Relaxed structures: amorphous W72Ti22Co6

A learned potential made each cell by melting and quenching, and DFT then relaxed it at 0 K.

A cell of the glass, with its volume free (6 Co, 22 Ti and 72 W atoms), relaxed in r2SCAN:
100
Lattice="11.7265 0 0 0 11.7265 0 0 0 11.7265" pbc="T T T"
W 0.815 5.285 0.108
W 8.768 2.217 0.201
W 0.009 2.374 0.205
Ti 6.263 6.873 0.224
W 5.338 11.34 0.166
Ti 5.755 2.22 0.74
W 7.646 4.594 0.655
W 3.038 1.255 1.059
Ti 3.473 6.736 1.068
W 10.352 6.4 1.221
W 0.781 8.217 1.216
W 2.992 9.843 1.251
W 7.771 11.585 1.376
W 0.747 11.545 1.506
W 5.635 9.15 1.605
W 2.694 4.07 1.737
W 8.176 7.701 1.74
W 10.03 9.733 1.657
Ti 10.357 3.841 1.995
W 10.228 1.024 2.214
W 5.487 4.663 2.26
W 7.677 2.307 2.627
Ti 5.446 0.299 2.756
Ti 0.99 6.104 2.779
Ti 0.9 2.325 3.007
W 8.09 4.84 3.303
W 5.736 7.204 3.295
W 3.056 8.338 3.34
W 3.899 2.549 3.431
W 2.729 11.627 3.445
W 0.725 9.632 3.485
Ti 7.585 9.604 3.487
W 10.436 8.069 3.822
W 3.493 5.664 3.942
W 9.737 10.868 4.033
W 4.906 9.956 4.229
W 10.756 5.251 4.344
W 9.535 2.344 4.46
W 0.164 0.301 4.649
W 8.252 7.037 4.616
W 1.57 4.166 4.85
W 6.645 2.712 5.02
W 5.929 5.43 5.244
Ti 1.144 7.281 5.161
W 7.297 0.02 5.283
W 4.651 0.699 5.356
W 2.154 1.636 5.511
Ti 3.955 7.84 5.778
W 8.777 4.536 5.868
Ti 6.423 8.624 5.883
W 2.445 10.331 5.891
W 4.197 3.454 6.066
Ti 8.897 9.265 6.171
W 11.534 9.651 6.193
W 9.831 0.242 6.515
W 11.156 2.824 6.53
Co 2.869 5.529 6.635
W 10.433 7.127 6.657
Co 5.175 10.493 6.796
W 7.585 6.548 7.141
W 8.275 2.2 7.227
W 0.338 5.192 7.156
Co 6.641 4.137 7.384
W 0.506 0.677 7.505
Ti 5.828 1.493 7.65
Ti 1.643 7.471 7.69
Ti 4.771 6.271 7.766
W 3.336 0.397 7.885
Ti 2.144 3.076 7.872
W 7.725 10.972 7.96
Ti 9.345 4.642 8.382
W 3.741 9.062 8.354
W 1.413 10.198 8.439
W 6.298 8.464 8.653
W 4.574 3.885 8.78
W 8.884 8.051 8.811
Co 11.376 8.582 8.792
Ti 10.264 10.65 8.931
W 9.923 1.778 9.335
W 5.426 10.905 9.268
W 0.121 3.617 9.377
W 2.266 5.449 9.422
Ti 6.918 5.7 9.587
Ti 11.243 6.392 9.652
W 7.13 3.138 9.881
W 1.087 0.924 10.129
W 4.39 1.619 10.108
Co 4.449 6.562 10.084
W 7.419 0.631 10.247
Ti 1.969 7.942 10.507
W 2.952 10.859 10.558
W 2.511 3.296 10.922
W 9.883 4.387 10.942
Co 8.647 6.652 10.913
W 4.687 8.806 10.923
Ti 7.592 9.61 11.019
W 0.474 9.998 11.034
W 10.131 8.522 11.147
W 4.88 4.514 11.354
W 10.131 11.638 11.44

A cell of the glass, with its volume free (6 Co, 22 Ti and 72 W atoms), relaxed in r2SCAN:
100
Lattice="11.727 0 0 0 11.727 0 0 0 11.727" pbc="T T T"
Ti 10.612 1.88 0.02
W 10.909 9.276 0.009
Ti 5.913 6.737 0.143
W 8.442 10.213 0.104
Co 8.238 1.024 0.394
Ti 3.331 3.181 0.512
W 10.473 6.267 0.541
W 5.684 11.243 0.468
W 3.386 5.779 0.964
W 0.282 4.077 1.052
W 5.886 4.158 1.118
W 1.227 1.494 1.269
W 9.1 3.631 1.259
Ti 3.997 8.513 1.282
Ti 1.968 10.501 1.38
W 10.581 11.424 1.611
W 7.992 5.921 1.778
Ti 1.028 6.823 1.946
Ti 6.769 8.64 1.877
W 6.03 1.652 2.13
W 9.326 8.599 2.271
W 3.466 1.003 2.535
Co 5.503 6.278 2.537
W 7.855 11.109 2.498
Ti 0.071 9.154 2.813
W 8.58 1.752 3.116
W 11.181 2.538 3.071
W 10.592 5.715 3.21
W 1.517 4.433 3.298
W 5.404 10.922 3.306
W 4.085 3.673 3.356
W 3.09 6.572 3.514
Co 2.348 8.949 3.492
W 0.841 0.059 3.638
W 6.61 3.842 3.71
W 5.043 8.426 3.952
W 10.15 10.919 4.209
Ti 7.727 6.752 4.256
W 9.105 3.976 4.421
W 2.239 2.118 4.711
W 7.669 9.416 4.698
Ti 3.041 10.922 4.709
Co 5.132 1.422 4.799
W 10.187 8.153 4.763
W 5.067 5.788 4.945
Ti 0.793 6.716 5.182
W 7.547 0.131 5.326
W 11.698 3.811 5.529
Ti 10.195 1.563 5.591
W 0.781 9.4 5.764
W 2.594 4.983 5.88
W 3.315 8.044 5.939
W 7.517 2.616 5.992
W 9.997 5.779 6.037
W 5.191 10.559 6.177
W 4.666 3.389 6.333
Ti 6.056 7.836 6.316
W 7.239 5.231 6.44
Ti 0.651 0.183 6.544
W 9.795 10.204 6.709
W 3.548 0.898 6.86
Ti 8.439 7.742 6.867
W 1.763 2.698 7.359
Co 9.428 3.612 7.352
W 11.039 7.754 7.421
W 2.629 10.208 7.523
W 4.636 6.057 7.626
W 6.204 1.236 7.705
W 7.105 9.985 7.747
W 8.947 0.654 7.822
Ti 0.22 5.026 8.052
W 1.948 7.34 8.279
W 4.627 8.744 8.353
W 11.118 2.242 8.525
W 6.543 3.906 8.554
W 9.124 5.803 8.714
W 2.866 4.726 8.771
Ti 0.315 9.772 8.948
W 6.69 6.95 9.122
Ti 1.771 0.47 9.16
Ti 3.98 2.348 9.179
W 9.137 9.151 9.23
W 4.766 11.409 9.16
W 8.52 2.469 9.774
W 11.082 7.184 9.914
W 7.412 11.646 9.895
Ti 10.301 11.622 10.096
W 1.321 2.852 10.258
W 3.807 7.187 10.32
W 10.557 4.253 10.384
W 4.883 4.729 10.447
W 3.127 9.863 10.395
W 6.128 9.179 10.623
Ti 1.367 5.528 10.793
Ti 7.772 4.899 10.937
W 6.053 2.108 10.952
Co 0.724 11.394 11.207
W 8.422 7.593 11.287
W 3.334 0.673 11.411
W 1.499 8.185 11.369

A cell of the glass, with its volume free (6 Co, 22 Ti and 72 W atoms), relaxed in r2SCAN:
100
Lattice="11.7405 0 0 0 11.7405 0 0 0 11.7405" pbc="T T T"
W 8.015 9.202 0.029
W 2.199 10.734 0.074
W 0.737 8.056 0.277
W 3.382 8.364 0.536
Ti 5.524 10.3 0.482
Ti 7.16 0.941 0.578
W 4.376 0.96 0.748
W 4.886 5.704 0.815
Co 9.405 11.093 0.835
W 9.422 4.891 0.915
W 9.697 2.009 1.002
W 3.095 3.603 1.146
W 1.681 1.474 1.429
W 0.029 3.586 1.357
W 2.059 6.025 1.64
Ti 11.695 11.285 1.641
W 6.053 7.846 1.768
W 5.598 3.137 1.9
W 10.301 9.138 2.086
W 8.653 7.239 2.325
W 11.227 6.37 2.428
Ti 7.029 5.251 2.568
W 1.318 8.843 2.602
Ti 7.333 9.94 2.618
Ti 3.426 10.649 2.626
W 5.811 0.388 2.946
W 7.977 2.499 2.874
W 3.857 7.699 3.126
W 9.092 0.038 3.195
W 3.574 1.934 3.293
W 10.952 1.853 3.504
W 1.439 3.748 3.633
W 9.805 4.228 3.763
Ti 4.09 4.908 3.823
W 1.523 0.637 4.074
W 1.756 6.634 4.207
Co 8.789 9.16 4.325
W 11.371 10.655 4.318
Ti 5.757 2.54 4.597
W 6.295 7.03 4.773
W 8.902 6.645 4.87
W 11.243 8.167 4.862
Ti 5.26 9.512 4.859
W 2.166 9.44 4.961
Ti 7.247 4.436 5.203
W 7.149 11.554 5.232
W 4.133 0.093 5.29
W 11.448 5.594 5.364
Ti 8.7 2.045 5.626
W 3.801 7.231 5.806
W 11.733 3.002 5.869
Ti 3.077 2.441 5.988
Co 10.9 0.745 6.075
W 9.525 10.516 6.2
W 2.218 4.846 6.291
W 1.508 0.043 6.599
W 9.458 4.586 6.731
W 4.957 4.903 6.724
Ti 7.592 8.961 6.69
W 1.243 7.283 6.946
W 5.726 1.832 7.055
W 7.377 6.144 7.274
W 10.041 7.249 7.317
W 3.154 9.615 7.342
Ti 0.123 9.576 7.434
W 5.532 10.854 7.39
W 8.012 0.307 7.841
Ti 5.412 8.039 7.824
Co 3.576 0.663 7.951
W 9.868 2.466 8.004
Ti 1.173 2.194 8.319
Ti 7.123 3.513 8.333
Ti 0.115 4.855 8.356
W 3.344 6.434 8.372
Ti 10.873 0.116 8.523
W 3.903 3.33 8.529
W 9.399 9.555 8.864
W 1.629 11.214 9.157
W 11.54 7.407 9.387
W 7.811 7.566 9.437
W 6.829 10.118 9.534
W 5.836 0.956 9.644
Ti 9.115 5.237 9.624
W 5.85 5.603 9.621
W 2.179 8.595 9.674
W 4.161 10.461 9.874
Co 8.097 2.24 10.105
W 3.022 1.424 10.347
W 10.516 3.129 10.416
Ti 9.024 0.128 10.47
W 11.303 9.992 10.619
W 1.633 3.549 10.69
W 5.43 7.928 10.726
Ti 4.994 3.298 10.889
W 2.837 5.998 10.906
W 0.175 1.007 10.989
W 11.708 5.509 11.251
W 9.883 7.43 11.555
W 7.327 3.914 11.719
Co 7.428 6.455 11.737

A cell of the glass, with its volume free (6 Co, 22 Ti and 72 W atoms), relaxed in r2SCAN:
100
Lattice="11.7378 0 0 0 11.7378 0 0 0 11.7378" pbc="T T T"
W 7.432 4.718 0.116
Ti 8.088 7.484 0.13
W 11.261 7.7 0.057
W 5.848 11.724 0.33
W 3.236 5.288 0.624
Ti 10.726 10.065 0.659
W 7.723 1.872 0.76
W 5.233 3.114 0.89
W 1.686 9.486 1.103
Ti 10.102 0.649 1.188
W 0.735 2.229 1.217
W 6.429 8.905 1.423
Ti 3.309 0.805 1.523
W 9.827 3.444 1.554
W 10.018 5.992 1.64
W 3.784 7.908 1.571
W 5.606 5.814 1.827
Co 2.621 3.467 1.888
W 1.189 6.786 1.956
W 9.119 8.733 2.335
Ti 7.729 11.024 2.57
Ti 4.712 10.282 2.749
W 5.849 1.204 2.781
W 7.147 3.873 2.807
W 1.019 11.6 2.831
W 0.415 4.497 2.943
W 7.773 6.679 3.077
W 11.64 8.839 3.06
W 8.528 1.6 3.396
W 3.203 5.823 3.369
W 4.518 3.275 3.459
W 11.187 2.036 3.552
W 2.513 8.805 3.751
W 5.242 7.671 3.908
Ti 2.013 2.484 4.002
W 10.407 11.197 3.964
W 10.466 6.504 4.097
W 9.407 4.169 4.215
W 3.247 0.078 4.4
W 7.039 9.179 4.746
Ti 1.058 6.769 4.961
W 5.79 0.134 5.095
Ti 5.402 5.233 5.066
Ti 9.793 8.799 5.193
W 7.034 2.91 5.324
Co 2.567 4.523 5.332
W 0.87 9.954 5.51
W 4.135 9.558 5.671
W 8.222 11.258 5.657
Ti 0.799 0.967 5.773
W 9.684 1.707 5.761
W 11.665 3.953 5.772
Ti 7.986 6.329 5.798
W 4.374 2.632 6.012
W 3.361 7.038 5.953
W 9.093 3.988 6.934
Ti 10.784 6.749 6.859
W 5.722 7.409 6.936
W 10.589 11.069 6.873
W 3.62 0.233 7.097
W 6.099 10.258 7.203
W 1.8 3.018 7.299
Co 1.434 5.724 7.281
W 8.24 8.443 7.406
Ti 3.882 5.002 7.496
W 1.775 8.534 7.539
Ti 7.003 1.503 7.555
W 6.449 4.341 7.58
Co 11.113 9.097 7.952
Ti 10.659 1.837 8.11
W 1.206 11.478 8.229
Co 9.206 6.002 8.308
Ti 8.428 10.774 8.532
W 3.998 2.562 8.644
Co 3.7 9.966 8.607
W 11.298 4.363 8.651
W 3.912 7.489 8.929
W 0.292 6.832 9.292
W 7.192 6.423 9.43
W 8.286 3.72 9.503
W 5.846 11.564 9.452
Ti 2.23 4.786 9.572
W 1.042 2.167 9.758
W 9.652 8.436 9.799
Ti 6.529 9.013 9.765
W 10.699 11.363 9.927
W 3.365 0.319 10.059
Ti 1.029 9.482 10.119
W 8.395 1.002 10.195
W 6.009 2.326 10.218
Ti 5.021 4.776 10.21
W 9.82 5.631 10.733
W 10.424 2.644 10.888
W 2.286 7.285 11.052
W 3.068 2.716 11.245
W 5.28 7.142 11.18
Ti 3.994 9.794 11.326
W 1.093 0.081 11.482
W 8.142 10.479 11.499
W 0.504 4.691 11.713

A cell of the glass, with its volume free (6 Co, 22 Ti and 72 W atoms), relaxed in r2SCAN:
100
Lattice="11.7284 0 0 0 11.7284 0 0 0 11.7284" pbc="T T T"
W 10.801 9.481 0.013
W 2.861 0.329 0.092
W 8.12 3.027 0.381
W 8.02 10.202 0.361
Ti 5.221 10.7 0.578
Ti 6.261 7.719 0.665
W 2.003 9.518 0.717
Ti 5.472 2.279 1.018
Co 7.817 5.717 0.957
W 0.375 11.725 1.14
W 0.318 7.37 1.286
W 10.354 5.087 1.459
Ti 3.365 6.897 1.464
Ti 9.204 7.98 1.526
W 0.845 3.051 1.651
W 10.151 2.132 1.862
W 3.322 4.106 1.89
W 7.55 0.754 2.002
Co 4.261 9.044 2.061
W 5.728 5.189 2.217
Ti 2.896 1.533 2.4
W 9.571 10.961 2.419
Ti 1.203 5.412 2.776
Ti 6.907 9.587 2.774
Ti 11.586 9.475 2.949
W 2.426 10.738 2.893
W 5.099 11.687 3.008
Ti 8.025 3.61 3.056
Ti 7.943 6.462 3.367
W 0.308 0.8 3.59
W 5.031 2.747 3.616
W 10.743 6.741 3.579
W 2.033 8.027 3.616
Ti 5.106 7.463 3.856
Ti 10.922 3.761 4.023
W 9.373 1.401 4.302
W 3.574 5.408 4.274
W 8.949 8.603 4.436
Co 4.058 9.71 4.433
W 1.979 3.256 4.499
W 6.422 4.94 4.876
W 7.74 11.159 4.885
W 2.812 0.76 5.08
W 10.351 10.706 5.1
W 7.062 2.312 5.225
Ti 0.814 5.862 5.302
W 1.282 10.184 5.443
W 5.36 0.328 5.539
Ti 6.195 9.238 5.7
W 9.706 5.725 5.913
W 11.632 1.439 6.055
W 4.586 3.216 6.107
W 11.214 8.224 6.106
W 2.818 7.612 6.232
W 7.31 6.965 6.284
W 9.3 3.08 6.439
Co 0.089 3.919 6.662
W 4.897 5.985 6.839
W 3.784 10.188 6.766
W 2.494 4.831 6.926
W 8.862 0.527 7.1
Co 1.994 2.469 7.154
W 8.477 9.453 7.317
W 11.126 10.744 7.545
W 1.71 11.689 7.602
W 4.049 1.021 7.696
Ti 7.231 4.51 7.689
W 6.598 1.907 7.889
W 0.378 6.461 7.955
W 6.292 11.011 7.963
W 4.989 8.389 8.124
Ti 9.054 6.857 8.217
W 1.748 8.925 8.237
W 10.245 4.487 8.489
W 11.212 1.715 8.726
W 4.205 3.653 8.675
W 10.827 8.691 9.068
Ti 3.189 6.241 9.172
W 1.125 4.114 9.274
W 8.737 2.481 9.371
Ti 2.216 1.562 9.507
W 6.229 6.552 9.452
W 9.153 10.877 9.544
W 3.533 10.614 9.625
W 6.418 9.521 10.069
Ti 0.564 10.984 10.126
Ti 4.885 1.16 10.202
W 6.302 3.535 10.325
W 8.417 5.178 10.401
W 8.552 8.044 10.484
W 10.742 6.441 10.648
W 1.351 7.85 10.595
Ti 7.212 0.675 10.708
W 4.03 8.26 10.761
W 10.698 3.49 11.048
Co 0.665 1.779 11.169
W 3.204 3.202 11.194
W 4.783 5.393 11.44
W 9.809 0.668 11.494
W 1.351 5.177 11.727

A cell of the glass, with its volume free (6 Co, 22 Ti and 72 W atoms), relaxed in r2SCAN:
100
Lattice="11.7558 0 0 0 11.7558 0 0 0 11.7558" pbc="T T T"
W 10.295 4.381 0.169
Ti 0.446 10.824 0.506
W 2.539 0.573 0.573
W 5.305 1.004 0.588
W 6.07 7.966 0.611
Ti 1.348 8.211 0.628
W 3.962 10.053 0.69
W 11.129 1.522 1.029
W 8.26 2.254 1.038
W 1.263 3.277 0.984
W 9.419 11.206 1.03
W 6.006 3.661 1.256
W 8.101 5.285 1.416
W 6.805 10.793 1.361
W 4.202 5.555 1.465
W 10.513 6.77 1.778
W 3.76 2.507 2.019
W 8.336 8.357 1.962
W 1.084 5.721 2.124
W 3.58 8.031 2.327
W 10.91 9.313 2.551
W 10.403 3.87 2.74
W 1.772 10.116 2.824
Ti 4.112 11.409 2.895
W 1.553 1.079 2.968
Ti 6.238 6.323 2.995
W 6.274 1.353 3.224
Co 11.21 11.603 3.207
W 5.806 9.245 3.347
Ti 9.254 1.339 3.353
W 7.644 3.528 3.629
W 2.067 3.789 3.574
W 1.025 7.749 3.793
Co 11.519 2.272 3.919
W 5.011 4.176 3.914
W 9.037 5.762 3.906
Ti 8.379 10.513 3.878
W 3.139 6.113 4.048
Co 10.327 7.832 4.549
W 3.724 1.981 4.564
W 7.715 7.863 4.702
Ti 0.164 5.308 4.895
W 3.494 9.271 5.055
Ti 0.075 9.903 5.129
W 5.22 -0.001 5.334
W 2.202 11.59 5.329
W 5.098 7.203 5.393
W 10.739 0.599 5.631
W 7.821 0.844 5.67
W 6.948 5.283 5.781
Ti 9.762 3.326 5.865
W 1.074 2.497 5.958
W 6.101 2.781 6.02
Ti 6.319 9.687 6.138
Ti 3.309 4.338 6.31
Ti 9.223 9.31 6.448
W 9.373 6.233 6.539
W 2.412 6.858 6.551
W 11.527 7.582 6.958
W 3.742 1.603 7.054
Co 7.174 7.701 7.186
W 1.87 9.348 7.219
W 0.581 4.969 7.541
W 11.153 10.559 7.647
W 4.11 10.847 7.659
W 1.492 0.302 7.894
W 5.14 6.015 7.89
W 9.131 0.395 7.964
W 6.199 0.682 8.065
W 11.148 2.15 8.149
W 4.383 8.408 8.054
Ti 8.01 2.77 8.207
W 2.196 2.882 8.561
Ti 5.129 3.434 8.649
W 7.582 5.489 8.615
W 7.515 10.111 8.556
Ti 9.497 7.991 8.942
Ti 9.997 4.821 8.998
W 2.979 5.297 9.114
Ti 1.677 7.55 9.188
W 6.554 7.769 9.62
Co 0.153 9.164 9.626
Ti 3.853 0.897 9.808
Ti 2.371 10.228 10.017
Ti 10.33 11.144 10.165
W 0.507 3.855 10.27
Ti 5.488 10.253 10.314
W 0.955 1.225 10.357
W 9.84 2.115 10.451
Co 6.007 2.308 10.452
W 7.634 0.489 10.584
W 7.788 3.869 10.716
W 11.523 6.439 10.694
W 5.564 5.471 10.819
Ti 3.933 7.764 10.863
W 3.45 3.256 11.121
W 8.637 6.639 11.054
W 8.075 9.486 11.088
W 2.279 5.693 11.567
W 10.498 8.755 11.656
